Relaxed structures: YCoNi3Sn6

Biaxial strain was applied to YCoNi3Sn6 in the (001) plane. Positive strain is tensile. Indices refer to the conventional cell of the ordered crystal (Cm). On the tetragonal axes of the simpler crystal in which Ni and Co aren't told apart, (001) is of the type {110}. The atoms and the rest of the lattice relaxed, so that the only stress is the imposed one.

YCoNi3Sn6 (Cm), -1% biaxial strain in the (001) plane, relaxed in r2SCAN (VASP):
{"group": "Cm", "cell": {"a": 9.259, "b": 9.379, "c": 6.701, "beta": 133.62}, "sites": [["Co", "2a", 0.249, 0, 0.6404], ["Ni", "2a", 0.1045, 0.5, 0.3547], ["Ni", "4b", 0.0766, 0.3272, 0.0038], ["Sn", "2a", 0.034, 0.5, 0.653], ["Sn", "2a", 0.3855, 0.5, 0.3558], ["Sn", "4b", 0.2483, 0.2492, 0.5002], ["Sn", "4b", 0.2898, 0.1699, 0.9921], ["Y", "2a", 0.4977, 0.5, 0.004]]}

YCoNi3Sn6 (Cm), -1% biaxial strain in the (001) plane, relaxed in PBEsol (VASP):
{"group": "Cm", "cell": {"a": 9.219, "b": 9.314, "c": 6.649, "beta": 133.87}, "sites": [["Co", "2a", 0.2556, 0, 0.6516], ["Ni", "2a", 0.1015, 0.5, 0.3451], ["Ni", "4b", 0.0751, 0.3303, 0.0038], ["Sn", "2a", 0.0331, 0.5, 0.6469], ["Sn", "2a", 0.3901, 0.5, 0.3596], ["Sn", "4b", 0.2483, 0.249, 0.5004], ["Sn", "4b", 0.2878, 0.1731, 0.993], ["Y", "2a", 0.4973, 0.5, 0.0024]]}

YCoNi3Sn6 (Cm), -2% biaxial strain in the (001) plane, relaxed in r2SCAN (VASP):
{"group": "Cm", "cell": {"a": 9.165, "b": 9.284, "c": 6.722, "beta": 132.83}, "sites": [["Co", "2a", 0.2516, 0.5, 0.3607], ["Ni", "2a", 0.3953, 0, 0.6439], ["Ni", "4b", 0.4226, 0.1685, 0.9958], ["Sn", "2a", 0.1121, 0, 0.6401], ["Sn", "2a", 0.4676, 0, 0.3508], ["Sn", "4b", 0.2096, 0.3306, 0.0075], ["Sn", "4b", 0.2521, 0.2508, 0.5004], ["Y", "2a", 0.0046, 0, 0.9972]]}

YCoNi3Sn6 (Cm), -2% biaxial strain in the (001) plane, relaxed in PBEsol (VASP):
{"group": "Cm", "cell": {"a": 9.126, "b": 9.22, "c": 6.667, "beta": 133.09}, "sites": [["Co", "2a", 0.2546, 0, 0.6498], ["Ni", "2a", 0.1021, 0.5, 0.3472], ["Ni", "4b", 0.0755, 0.3336, 0.004], ["Sn", "2a", 0.0323, 0.5, 0.6446], ["Sn", "2a", 0.3917, 0.5, 0.362], ["Sn", "4b", 0.2482, 0.249, 0.5], ["Sn", "4b", 0.2883, 0.1725, 0.9934], ["Y", "2a", 0.4952, 0.5, 0.0014]]}

YCoNi3Sn6 (Cm), -3% biaxial strain in the (001) plane, relaxed in r2SCAN (VASP):
{"group": "Cm", "cell": {"a": 9.072, "b": 9.189, "c": 6.749, "beta": 132.03}, "sites": [["Co", "2a", 0.249, 0, 0.6407], ["Ni", "2a", 0.1034, 0.5, 0.355], ["Ni", "4b", 0.0788, 0.3358, 0.005], ["Sn", "2a", 0.0311, 0.5, 0.6457], ["Sn", "2a", 0.3905, 0.5, 0.3642], ["Sn", "4b", 0.247, 0.2492, 0.4987], ["Sn", "4b", 0.2908, 0.1693, 0.9926], ["Y", "2a", 0.4928, 0.5, 0.0017]]}

YCoNi3Sn6 (Cm), -3% biaxial strain in the (001) plane, relaxed in PBEsol (VASP):
{"group": "Cm", "cell": {"a": 9.033, "b": 9.126, "c": 6.691, "beta": 132.26}, "sites": [["Co", "2a", 0.2454, 0.5, 0.3498], ["Ni", "2a", 0.3984, 0, 0.6525], ["Ni", "4b", 0.4233, 0.1626, 0.9955], ["Sn", "2a", 0.1061, 0, 0.6345], ["Sn", "2a", 0.4688, 0, 0.3581], ["Sn", "4b", 0.2111, 0.328, 0.0061], ["Sn", "4b", 0.2525, 0.251, 0.501], ["Y", "2a", 0.0075, 0, 0.9998]]}

YCoNi3Sn6 (Cm), -3% biaxial strain in the (001) plane, other dimensions held, relaxed in r2SCAN (VASP):
{"group": "Cm", "cell": {"a": 9.072, "b": 9.189, "c": 6.587, "beta": 133.52}, "sites": [["Co", "2a", 0.2471, 0.5, 0.3509], ["Ni", "2a", 0.4007, 0, 0.6541], ["Ni", "4b", 0.4224, 0.1683, 0.996], ["Sn", "2a", 0.1097, 0, 0.6364], ["Sn", "2a", 0.4693, 0, 0.3559], ["Sn", "4b", 0.211, 0.3265, 0.0075], ["Sn", "4b", 0.2514, 0.2505, 0.4995], ["Y", "2a", 0.0034, 0, 0.9967]]}

YCoNi3Sn6 (Cm), -3% biaxial strain in the (001) plane, other dimensions held, relaxed in PBEsol (VASP):
{"group": "Cm", "cell": {"a": 9.033, "b": 9.126, "c": 6.534, "beta": 133.68}, "sites": [["Co", "2a", 0.3989, 0, 0.6564], ["Ni", "2a", 0.2422, 0.5, 0.3406], ["Ni", "4b", 0.428, 0.1669, 0.0039], ["Sn", "2a", 0.1102, 0, 0.6411], ["Sn", "2a", 0.4712, 0, 0.3643], ["Sn", "4b", 0.2061, 0.3248, 0.9933], ["Sn", "4b", 0.2518, 0.2492, 0.5005], ["Y", "2a", 0.0057, 0, 0.0021]]}
